Relaxed structures from a DFT study of a regular In-O bond near the interface of amorphous Al2O3 on amorphous InGaZnO4

They can include metastable forms and reference structures, such as a clean host or a free molecule. Learned potentials proposed many of the starting structures, and made any amorphous part.

A reaction's end (Al52FGa20HIn20O158Zn20), relaxed in r2SCAN:
272
Lattice="11 0 0 0 11 0 0 0 25.6374" pbc="T T T"
O 7.588 9.488 0.239
O 0.284 9.923 0.25
Ga 8.288 3.748 0.332
In 2.57 3.952 0.508
O 5.708 7.183 0.649
Zn 6.92 0.249 0.678
Zn 3.568 0.539 0.694
Ga 5.695 5.301 1.091
O 8.973 5.328 1.083
In 3.583 7.519 1.09
O 1.398 7.722 1.13
In 9.423 9.099 1.088
O 5.87 3.23 1.185
In 10.956 6.144 1.168
O 3.841 5.391 1.316
O 3.092 2.206 1.637
O 9.07 2.659 1.625
O 3.36 9.796 1.583
Zn 10.973 2.889 1.661
O 0.401 0.969 1.762
Zn 1.485 9.648 1.846
O 0.932 4.466 2.174
O 5.787 0.29 2.31
O 9.672 7.525 2.534
O 8.825 10.566 2.545
Ga 5.817 2.105 2.58
O 6.407 5.557 2.869
Zn 8.458 5.798 2.948
Ga 10.399 0.3 3.146
O 4.335 7.703 3.094
Ga 2.867 2.021 3.436
Zn 8.867 2.838 3.543
O 0.432 9.715 3.499
In 4.319 9.888 3.472
O 1.1 6.707 3.689
O 7.168 2.045 3.837
O 4.616 2.679 3.893
Zn 5.015 4.693 3.997
Ga 1.351 4.861 3.967
Ga 10.774 7.958 3.964
O 2.926 0.347 4.132
O 9.343 4.54 4.244
In 7.46 10.924 4.241
O 1.639 2.991 4.346
Zn 2.913 7.118 4.292
In 6.074 7.34 4.298
O 6.077 9.409 4.445
O 10.093 1.448 4.541
O 3.221 5.18 4.561
O 7.963 6.924 5.009
Zn 1.633 10.174 5.031
O 3.011 8.839 5.134
Ga 5.73 2.403 5.519
O 6.194 4.21 5.536
Zn 0.112 2.887 5.645
O 8.807 10.095 5.642
O 10.712 8.116 5.754
O 0.841 4.875 5.874
In 8.274 5.005 5.947
O 6.64 0.91 6.013
O 5.089 6.809 6.116
In 2.79 4.038 6.362
O 4.126 2.318 6.557
Zn 0.319 6.513 6.713
In 8.731 8.24 6.669
O 0.883 10.738 6.739
In 9.797 0.498 6.761
In 3.946 8.301 6.941
Zn 2.738 0.904 7.076
O 9.719 2.597 7.07
O 1.488 2.516 7.153
O 9.431 6.268 7.334
O 4.177 10.399 7.329
Zn 5.653 5.393 7.388
O 1.823 7.618 7.573
O 7.432 4.473 7.803
O 7.003 8.815 7.802
Ga 0.856 9.213 7.824
In 6.385 10.85 7.76
O 3.994 4.504 8.02
O 8.416 0.41 8.41
O 10.155 8.871 8.432
In 8.074 2.605 8.514
Ga 4.366 2.701 8.525
O 6.039 1.897 8.614
In 0.291 3.07 8.779
Zn 8.552 5.607 8.986
O 3.258 1.188 9.084
O 4.191 8.313 9.062
Ga 3.825 10.22 9.222
O 5.95 6.12 9.297
O 1.93 9.748 9.308
O 10.829 1.161 9.543
O 9.549 3.976 9.569
Zn 2.279 7.549 9.555
In 6.305 8.181 9.664
O 5.583 10.442 9.904
Zn 1.537 0.507 10.024
O 1.73 3.885 10.034
Ga 10.068 7.951 10.064
O 8.36 7.148 10.201
Ga 4.723 5.253 10.336
O 4.553 3.389 10.375
O 0.526 6.887 10.358
In 9.222 0.19 10.497
Zn 6.038 1.434 10.566
O 7.936 1.964 10.589
O 3.221 6.353 10.771
Ga 2.902 2.954 11.2
O 10.065 9.391 11.241
In 9.296 3.153 11.545
O 2.149 1.348 11.629
In 1.28 5.327 11.62
O 3.405 9.31 11.794
F 7.654 10.569 11.768
Zn 7.512 6.411 11.902
O 5.907 8.389 11.939
O 5.456 5.862 12.034
Ga 4.221 7.478 11.966
Zn 5.122 10.308 12.145
O 5.068 1.252 12.214
O 0.082 3.615 12.281
O 8.226 4.699 12.414
O 10.07 1.066 12.548
O 2.88 4.154 12.592
H 7.722 0.869 12.866
Ga 0.891 1.231 12.93
Ga 9.828 8.956 13.011
O 8.315 7.811 13.194
Ga 2.296 9.11 13.279
Zn 4.427 4.854 13.427
O 0.554 8.261 13.435
O 7.668 1.592 13.537
O 3.255 7.328 13.494
O 0.494 5.584 13.636
Ga 5.823 1.97 13.674
Ga 6.698 8.492 13.747
O 1.497 10.738 13.855
O 6.047 3.755 13.967
Al 7.764 4.282 14.025
Al 0.046 3.938 14.079
O 6.129 10.182 14.075
O 0.815 2.349 14.361
O 9.528 9.972 14.516
Al 0.614 6.962 14.638
In 9.39 1.075 14.765
O 9.298 3.579 14.763
O 7.47 5.69 15.038
O 3.068 9.217 15.098
O 5.733 7.638 15.239
O 4.149 5.676 15.31
Al 3.632 7.507 15.295
O 5.299 1.483 15.403
O 10.191 7.244 15.633
Al 1.907 10.44 15.595
O 1.968 6.739 15.706
Al 6.166 10.943 15.659
O 3.038 3.383 15.797
Al 5.828 5.783 15.861
O 0.59 4.218 15.978
Al 2.44 5.035 16.045
Al 9.835 9.006 15.977
Al 1.372 2.478 16.081
Al 8.615 6.556 16.136
O 7.825 0.315 16.197
O 2.239 0.974 16.31
Al 4.574 2.788 16.436
O 8.195 8.332 16.355
O 0.44 9.697 16.378
O 10.506 1.841 16.525
Al 9.767 3.523 16.679
O 5.738 4.151 16.764
O 5.51 9.782 16.812
Al 6.526 8.289 16.934
O 8.912 5.107 17.143
O 8.047 2.781 17.253
O 3.954 7.646 17.281
O 6.716 6.446 17.354
Al 7.273 4.298 17.631
O 2.72 10.158 17.734
Al 7.887 1.116 17.772
O 2.489 5.192 17.82
O 4.275 1.969 17.948
Al 4.173 9.297 17.852
O 1.522 2.586 18.043
Al 0.974 9.587 18.092
Al 2.619 1.04 18.154
Al 2.725 6.856 18.322
O 10.298 3.509 18.499
O 1.369 7.932 18.531
O 6.467 0.533 18.649
Al 10.865 1.781 18.646
O 10.212 9.102 18.628
Al 1.154 4.291 18.67
O 6.753 8.525 18.719
O 0.865 0.22 18.837
O 9.304 0.804 18.774
O 0.118 5.734 18.9
Al 9.457 5.038 19.229
Al 7.209 6.811 19.15
O 7.471 4.746 19.325
O 8.95 6.828 19.288
Al 10.707 7.437 19.277
Al 5.107 1.519 19.483
O 4.546 9.336 19.64
Al 9.471 10.302 19.69
Al 6.37 9.978 19.807
O 3.328 0.89 19.896
O 3.453 6.726 19.935
O 5.947 6.393 20.333
O 0.442 1.933 20.448
O 1.887 4.236 20.354
O 5.992 2.807 20.454
O 7.979 10.181 20.531
Al 0.966 0.213 20.73
Al 4.837 7.763 20.747
Al 6.151 4.629 20.794
O 5.556 0.357 20.885
O 2.049 9.759 20.851
O 9.765 4.716 20.956
O 0.105 7.474 21.008
Al 3.743 10.468 20.954
Al 2.949 5.477 21.069
O 10.431 10.402 21.116
Al 1.299 2.997 21.497
O 6.196 8.773 21.467
O 4.381 4.578 21.634
Al 6.598 1.661 21.828
Al 0.055 5.787 21.833
Al 1.655 8.18 21.786
O 3.607 8.247 22.008
O 1.826 6.283 22.164
Al 7.582 9.614 22.156
O 8.265 2.344 22.258
O 7.189 4.868 22.301
Al 8.868 4.198 22.407
O 1.008 0.492 22.542
O 2.7 2.467 22.512
O 0.437 3.983 22.648
O 3.86 10.93 22.765
Al 4.147 3.385 22.929
Al 10.607 10.26 22.897
O 6.976 0.105 23.011
O 9.057 9.084 23.006
O 5.614 2.416 23.128
O 9.784 5.949 23.103
Al 2.475 0.866 23.326
O 0.766 8.871 23.284
O 5.025 6.439 23.581
Al 4.149 7.911 23.638
Al 6.579 5.765 23.718
Al 5.343 10.83 23.747
Al 9.279 7.471 23.784
Al 8.711 1.734 23.884
O 10.002 0.54 24.2
O 9.313 3.547 24.21
O 7.579 7.172 24.202
Al 0.098 3.94 24.346
O 5.369 9.124 24.256
O 4.063 3.49 24.694
O 2.833 8.051 24.766
O 2.152 0.545 24.985
Al 5.718 2.659 25.027
Al 1.05 8.402 25.024
O 6.69 4.606 25.094
O 5.191 0.824 25.218
O 7.503 1.954 25.184
O 1 5.159 25.213
O 10.27 7.677 25.242
Al 6.569 8.232 25.218
O 0.579 2.583 25.36
Al 0.449 0.753 25.53

A reaction's end (Al52FGa20HIn20O158Zn20), relaxed in r2SCAN:
272
Lattice="11 0 0 0 11 0 0 0 25.6374" pbc="T T T"
O 0.28 9.924 0.245
Ga 8.278 3.761 0.307
O 7.583 9.499 0.251
In 2.571 3.957 0.508
Zn 6.873 0.258 0.63
O 5.701 7.184 0.634
Zn 3.611 0.533 0.707
O 8.967 5.346 1.046
Ga 5.689 5.305 1.093
In 3.582 7.531 1.094
O 1.393 7.719 1.129
In 9.418 9.104 1.106
O 5.881 3.252 1.178
In 10.955 6.143 1.165
O 3.834 5.403 1.328
O 3.09 2.217 1.626
O 9.056 2.671 1.591
O 3.358 9.769 1.571
O 0.416 0.97 1.74
Zn 10.961 2.883 1.651
Zn 1.489 9.651 1.837
O 5.621 0.338 2.156
O 0.911 4.459 2.187
O 9.688 7.518 2.543
Ga 5.802 2.103 2.562
O 8.851 10.523 2.618
O 6.409 5.584 2.872
Zn 8.452 5.801 2.904
Ga 10.431 0.308 3.132
O 4.375 7.732 3.102
Ga 2.886 2.019 3.422
In 4.392 9.92 3.43
Zn 8.83 2.851 3.505
O 0.46 9.717 3.507
O 1.128 6.702 3.703
O 7.147 1.982 3.821
O 4.624 2.697 3.887
Zn 5.019 4.719 4.011
Ga 1.34 4.845 3.976
Ga 10.805 7.955 3.966
O 2.97 0.34 4.11
O 9.284 4.561 4.212
Zn 2.945 7.123 4.292
In 6.117 7.395 4.288
O 10.06 1.519 4.428
O 1.671 2.97 4.365
O 6.187 9.48 4.381
In 7.644 10.965 4.42
O 3.216 5.181 4.572
O 7.988 6.978 5.036
Zn 1.688 10.163 5.006
O 3.066 8.832 5.156
Ga 5.737 2.389 5.504
O 6.2 4.197 5.532
Zn 0.09 2.742 5.633
O 10.754 8.098 5.765
O 0.795 4.808 5.86
In 8.262 5.038 5.927
O 8.937 10.179 5.861
O 6.69 0.953 6.091
O 5.144 6.799 6.099
In 2.766 3.978 6.325
O 4.13 2.275 6.545
Zn 0.325 6.458 6.683
In 8.761 8.244 6.685
O 1.008 10.68 6.761
In 4.001 8.269 6.948
Zn 2.767 0.853 7.074
O 1.483 2.464 7.146
O 9.731 2.482 7.134
In 9.948 0.359 7.238
O 9.444 6.274 7.344
Zn 5.646 5.355 7.375
O 4.223 10.364 7.363
O 1.87 7.52 7.564
O 7.45 4.469 7.786
O 7.002 8.798 7.797
Ga 0.938 9.115 7.774
In 6.374 10.839 7.8
O 3.974 4.477 7.983
O 10.211 8.922 8.417
In 8.042 2.593 8.509
Ga 4.341 2.685 8.508
O 8.323 0.363 8.593
O 6.016 1.9 8.641
In 0.279 3.051 8.754
Zn 8.557 5.604 8.98
O 3.253 1.159 9.082
O 4.216 8.27 9.073
O 5.956 6.077 9.3
O 1.956 9.68 9.307
Ga 3.835 10.176 9.253
O 10.808 1.021 9.356
O 9.55 3.966 9.559
Zn 2.291 7.505 9.551
In 6.321 8.148 9.653
O 5.575 10.426 9.949
Zn 1.528 0.458 9.972
O 1.694 3.869 10.026
Ga 10.077 7.981 10.053
O 8.37 7.161 10.187
O 4.522 3.376 10.367
Ga 4.724 5.235 10.351
O 0.515 6.891 10.351
In 9.192 0.229 10.6
Zn 6.003 1.482 10.584
O 7.905 2.019 10.629
O 3.212 6.328 10.784
Ga 2.872 2.938 11.185
O 10.044 9.398 11.252
In 9.262 3.227 11.544
O 2.079 1.338 11.574
In 1.267 5.325 11.617
O 3.43 9.303 11.794
F 7.617 10.586 11.845
Zn 7.496 6.457 11.909
O 5.437 5.843 12.043
Ga 4.226 7.467 11.97
O 5.932 8.351 11.951
Zn 5.166 10.302 12.123
O 5.047 1.255 12.233
O 0.059 3.624 12.282
O 8.21 4.753 12.433
O 10.063 1.067 12.503
O 2.855 4.127 12.59
H 7.705 0.863 12.897
Ga 0.876 1.218 12.922
Ga 9.832 8.954 13.024
O 8.319 7.821 13.218
Ga 2.31 9.111 13.274
Zn 4.399 4.837 13.431
O 0.559 8.266 13.434
O 3.251 7.327 13.495
O 7.664 1.598 13.56
O 0.488 5.588 13.635
Ga 5.815 1.97 13.687
Ga 6.698 8.497 13.77
O 1.507 10.74 13.845
O 6.036 3.757 13.97
Al 7.746 4.298 14.034
Al 0.031 3.943 14.079
O 6.119 10.184 14.088
O 0.774 2.334 14.356
O 9.536 9.992 14.519
Al 0.609 6.968 14.637
In 9.377 1.089 14.785
O 9.283 3.588 14.762
O 7.455 5.702 15.045
O 3.065 9.22 15.096
O 5.721 7.641 15.246
O 4.139 5.677 15.309
Al 3.625 7.509 15.297
O 5.292 1.488 15.415
O 10.184 7.256 15.631
Al 1.906 10.442 15.592
O 1.96 6.742 15.705
Al 6.159 10.948 15.669
O 3.025 3.385 15.786
Al 5.814 5.791 15.868
O 0.582 4.219 15.965
Al 2.431 5.038 16.042
Al 9.829 9.018 15.984
Al 1.357 2.48 16.076
Al 8.608 6.567 16.134
O 7.819 0.317 16.206
O 2.227 0.98 16.303
O 8.185 8.342 16.349
Al 4.562 2.797 16.438
O 0.438 9.704 16.374
O 10.494 1.851 16.528
Al 9.755 3.532 16.682
O 5.726 4.159 16.768
O 5.501 9.784 16.816
Al 6.519 8.294 16.941
O 8.905 5.117 17.14
O 8.037 2.791 17.252
O 3.944 7.649 17.278
O 6.708 6.453 17.359
Al 7.264 4.309 17.632
O 2.712 10.165 17.727
Al 7.878 1.127 17.778
O 2.481 5.194 17.815
O 4.26 1.979 17.948
Al 4.162 9.3 17.853
O 1.511 2.594 18.036
Al 0.969 9.595 18.09
Al 2.608 1.047 18.151
Al 2.715 6.859 18.32
O 10.289 3.518 18.498
O 1.362 7.939 18.523
O 6.454 0.541 18.643
O 10.204 9.111 18.618
Al 10.857 1.791 18.651
Al 1.147 4.297 18.671
O 6.749 8.532 18.72
O 0.857 0.229 18.833
O 9.296 0.816 18.776
O 0.113 5.742 18.891
Al 9.451 5.048 19.23
Al 7.205 6.819 19.153
O 7.469 4.758 19.325
O 8.946 6.838 19.284
Al 10.702 7.445 19.273
Al 5.096 1.528 19.48
O 4.538 9.342 19.636
Al 9.467 10.311 19.687
Al 6.361 9.987 19.806
O 3.316 0.894 19.891
O 3.445 6.735 19.931
O 1.882 4.242 20.35
O 5.94 6.402 20.329
O 0.439 1.942 20.448
O 5.988 2.818 20.437
O 7.974 10.186 20.523
Al 0.962 0.221 20.73
Al 4.831 7.77 20.748
Al 6.143 4.637 20.791
O 2.036 9.761 20.837
O 5.55 0.368 20.879
Al 3.729 10.469 20.945
O 9.764 4.725 20.954
O 0.101 7.481 21.002
Al 2.942 5.487 21.064
O 10.426 10.413 21.114
Al 1.298 3.004 21.497
O 6.189 8.784 21.463
O 4.373 4.587 21.621
Al 6.595 1.676 21.817
Al 0.051 5.795 21.834
Al 1.648 8.187 21.784
O 3.599 8.259 22.004
Al 7.581 9.62 22.149
O 8.264 2.352 22.245
O 1.821 6.293 22.16
O 7.187 4.881 22.29
Al 8.862 4.205 22.401
O 1.011 0.495 22.541
O 2.698 2.474 22.511
O 0.44 3.997 22.645
O 3.85 10.93 22.745
Al 4.141 3.402 22.922
Al 10.603 10.266 22.895
O 6.973 0.114 22.996
O 9.053 9.09 23
O 5.617 2.45 23.105
O 9.779 5.96 23.101
Al 2.478 0.872 23.33
O 0.759 8.874 23.281
O 5.021 6.45 23.554
Al 4.142 7.918 23.636
Al 6.574 5.779 23.706
Al 5.335 10.831 23.715
Al 9.275 7.481 23.786
Al 8.71 1.739 23.871
O 10.001 0.545 24.189
O 9.312 3.552 24.194
O 7.572 7.185 24.195
Al 0.098 3.942 24.342
O 5.365 9.133 24.251
O 4.062 3.516 24.686
O 2.826 8.048 24.761
O 2.17 0.543 24.989
Al 5.717 2.681 25.005
Al 1.044 8.404 25.023
O 6.684 4.614 25.075
O 5.175 0.852 25.154
O 7.493 1.962 25.161
O 0.999 5.158 25.215
O 10.261 7.685 25.246
Al 6.567 8.243 25.216
O 0.58 2.583 25.346
Al 0.463 0.753 25.52

A reaction's end (Al52FGa20HIn20O158Zn20), relaxed in r2SCAN:
272
Lattice="11 0 0 0 11 0 0 0 25.6374" pbc="T T T"
O 7.582 9.491 0.217
O 0.292 9.929 0.239
Ga 8.309 3.778 0.32
In 2.576 3.962 0.49
Zn 6.978 0.266 0.71
Zn 3.567 0.558 0.701
O 5.712 7.193 0.663
In 9.42 9.108 1.046
Ga 5.694 5.306 1.078
O 8.963 5.359 1.106
In 3.582 7.524 1.088
O 1.397 7.735 1.142
O 5.849 3.243 1.175
In 10.949 6.164 1.184
O 3.84 5.397 1.309
O 3.08 2.223 1.649
O 9.103 2.69 1.604
O 3.342 9.829 1.605
O 0.41 0.985 1.739
Zn 0.007 2.911 1.651
Zn 1.466 9.659 1.854
O 0.933 4.501 2.182
O 5.812 0.309 2.352
O 8.775 10.642 2.42
O 9.637 7.576 2.537
Ga 5.791 2.141 2.579
O 6.385 5.563 2.865
Zn 8.44 5.85 2.969
Ga 10.348 0.325 3.072
O 4.27 7.708 3.094
Ga 2.826 2.055 3.446
Zn 8.848 2.914 3.5
O 0.384 9.758 3.497
In 4.247 9.897 3.508
O 1.026 6.749 3.716
O 7.165 2.114 3.812
O 4.582 2.712 3.886
Zn 4.977 4.716 3.981
Ga 1.327 4.905 3.975
Ga 10.711 8.018 3.985
In 7.343 10.94 4.104
O 2.883 0.389 4.166
O 9.362 4.578 4.263
Zn 2.848 7.146 4.286
In 6.009 7.329 4.279
O 1.603 3.04 4.35
O 6.014 9.388 4.435
O 10.097 1.501 4.459
O 3.194 5.217 4.564
O 7.913 6.912 4.968
O 2.936 8.862 5.134
Zn 1.577 10.221 5.054
O 8.752 10.086 5.418
Ga 5.687 2.454 5.503
O 6.176 4.251 5.527
Zn 0.098 3.019 5.645
O 10.622 8.181 5.785
O 6.481 0.876 5.887
O 0.848 4.965 5.907
In 8.261 5.009 5.96
O 5.032 6.841 6.115
In 9.733 0.591 6.426
In 2.785 4.128 6.409
O 4.112 2.403 6.58
In 8.599 8.279 6.562
Zn 0.256 6.586 6.741
O 0.772 10.784 6.733
In 3.877 8.329 6.939
O 9.693 2.682 6.989
Zn 2.703 0.997 7.071
O 1.464 2.582 7.146
O 9.363 6.354 7.346
O 4.061 10.454 7.282
Zn 5.659 5.47 7.402
O 1.714 7.714 7.624
O 6.932 8.854 7.725
In 6.28 10.875 7.663
O 7.411 4.49 7.812
Ga 0.777 9.319 7.897
O 8.385 0.474 8.048
O 4.009 4.574 8.053
In 8.077 2.6 8.485
Ga 4.395 2.755 8.542
O 6.061 1.916 8.605
O 10.107 9.069 8.683
In 0.251 3.066 8.779
Zn 8.546 5.603 9.009
O 4.151 8.367 9.035
O 3.227 1.282 9.079
Ga 3.761 10.28 9.179
O 5.979 6.22 9.293
O 1.898 9.832 9.344
O 10.847 1.192 9.638
O 9.469 3.886 9.586
Zn 2.277 7.611 9.595
In 6.312 8.282 9.686
O 5.484 10.506 9.821
In 9.282 10.859 9.872
O 1.693 3.893 10.023
Zn 1.562 0.575 10.112
Ga 4.756 5.317 10.323
O 8.454 7.03 10.305
Ga 10.057 7.968 10.258
O 4.589 3.446 10.368
O 0.552 6.941 10.432
Zn 6.132 1.293 10.54
O 8.084 1.585 10.539
F 7.744 9.637 10.491
O 3.238 6.385 10.764
Ga 2.932 3.01 11.15
O 10.144 9.486 11.427
In 9.219 2.964 11.572
In 1.253 5.316 11.623
O 2.271 1.381 11.684
O 3.353 9.308 11.842
O 5.475 5.893 12.031
Zn 7.553 6.28 11.952
Ga 4.223 7.471 12
O 5.849 8.463 12.006
O 5.259 1.206 12.24
O 10.985 3.609 12.28
Zn 5.002 10.314 12.263
H 10.129 0.159 12.404
O 8.164 4.541 12.419
O 2.865 4.184 12.549
O 10.278 1.04 12.785
Ga 1.167 1.264 13.104
Ga 9.852 8.842 13.138
O 8.318 7.752 13.216
Zn 4.413 4.833 13.419
Ga 2.316 9.062 13.358
O 3.274 7.293 13.537
O 0.594 8.227 13.524
Ga 5.998 1.965 13.698
O 0.606 5.57 13.666
O 7.861 2.121 13.768
Ga 6.697 8.453 13.757
O 5.933 3.778 14.018
O 1.593 10.718 13.954
Al 0.072 3.957 14.058
Al 7.796 4.02 14.061
O 6.291 10.202 14.076
O 0.998 2.484 14.385
O 9.545 9.948 14.582
Al 0.684 6.917 14.713
In 9.323 1.068 14.895
O 9.473 3.745 14.868
O 7.515 5.546 15.046
O 3.153 9.185 15.137
O 5.774 7.59 15.229
Al 3.694 7.468 15.339
O 5.369 1.431 15.402
O 4.177 5.656 15.354
O 10.226 7.207 15.645
Al 2.003 10.395 15.705
Al 6.215 10.902 15.687
Al 5.878 5.669 15.828
O 2.024 6.732 15.792
O 3.111 3.368 15.854
Al 9.863 8.965 16.048
Al 1.448 2.503 16.131
O 0.702 4.242 16.136
Al 2.513 5.017 16.117
Al 8.649 6.48 16.092
O 7.857 0.266 16.272
O 2.28 0.975 16.336
Al 4.642 2.736 16.433
O 8.219 8.255 16.362
O 0.491 9.65 16.404
O 10.571 1.848 16.515
Al 9.872 3.566 16.695
O 5.786 4.084 16.793
O 5.551 9.734 16.812
Al 6.545 8.213 16.937
O 8.962 5.114 17.213
O 8.11 2.77 17.254
O 4.009 7.63 17.318
O 6.719 6.384 17.358
Al 7.321 4.284 17.639
O 2.752 10.132 17.709
Al 7.918 1.124 17.818
O 2.573 5.18 17.89
Al 4.218 9.282 17.867
O 4.324 1.916 17.952
O 1.571 2.563 18.091
Al 1.002 9.564 18.119
Al 2.662 1.032 18.174
Al 2.766 6.854 18.35
O 10.345 3.493 18.528
O 1.404 7.925 18.578
O 10.223 9.082 18.613
O 6.502 0.511 18.674
Al 10.911 1.772 18.673
Al 1.185 4.292 18.657
O 6.773 8.488 18.723
O 9.348 0.795 18.792
O 0.903 0.197 18.854
O 0.145 5.732 18.901
Al 9.486 5.03 19.233
Al 7.233 6.776 19.154
O 7.494 4.719 19.345
O 8.969 6.816 19.339
Al 10.723 7.421 19.294
Al 5.136 1.492 19.498
O 4.575 9.327 19.651
Al 9.498 10.284 19.693
Al 6.402 9.948 19.813
O 3.361 0.865 19.912
O 3.479 6.733 19.971
O 5.971 6.374 20.345
O 1.893 4.239 20.367
O 0.467 1.909 20.474
O 6.01 2.786 20.47
O 8.008 10.163 20.54
Al 0.995 0.195 20.746
Al 6.174 4.61 20.792
Al 4.868 7.747 20.76
O 5.587 0.333 20.905
O 2.076 9.747 20.863
O 9.793 4.701 20.964
O 0.127 7.462 21.023
Al 3.775 10.444 20.977
Al 2.97 5.467 21.078
O 10.462 10.374 21.118
Al 1.317 2.997 21.5
O 6.227 8.755 21.478
O 4.402 4.564 21.641
Al 6.616 1.645 21.839
Al 0.082 5.774 21.838
Al 1.679 8.168 21.791
O 3.637 8.262 22.018
O 1.855 6.281 22.181
Al 7.603 9.608 22.167
O 8.28 2.338 22.267
O 7.204 4.855 22.308
Al 8.882 4.19 22.404
O 2.715 2.453 22.511
O 1.024 0.467 22.56
O 0.466 3.984 22.658
O 3.884 10.929 22.784
Al 4.164 3.367 22.926
Al 10.625 10.246 22.901
O 7.002 0.098 23.032
O 9.078 9.08 23.017
O 5.628 2.394 23.141
O 9.805 5.938 23.111
Al 2.493 0.859 23.329
O 0.782 8.856 23.29
O 5.038 6.441 23.596
Al 4.161 7.913 23.646
Al 6.592 5.763 23.712
Al 9.294 7.462 23.779
Al 5.365 10.833 23.77
Al 8.719 1.731 23.893
O 10.015 0.544 24.205
O 9.325 3.551 24.216
O 7.592 7.168 24.2
Al 0.107 3.96 24.347
O 5.374 9.124 24.263
O 4.074 3.486 24.69
O 2.844 8.053 24.776
O 2.167 0.552 24.989
Al 5.726 2.649 25.033
Al 1.06 8.402 25.027
O 6.707 4.615 25.099
O 5.21 0.82 25.249
O 7.515 1.961 25.197
O 0.998 5.179 25.225
O 10.278 7.675 25.243
Al 6.572 8.225 25.213
O 0.606 2.6 25.352
Al 0.46 0.765 25.514
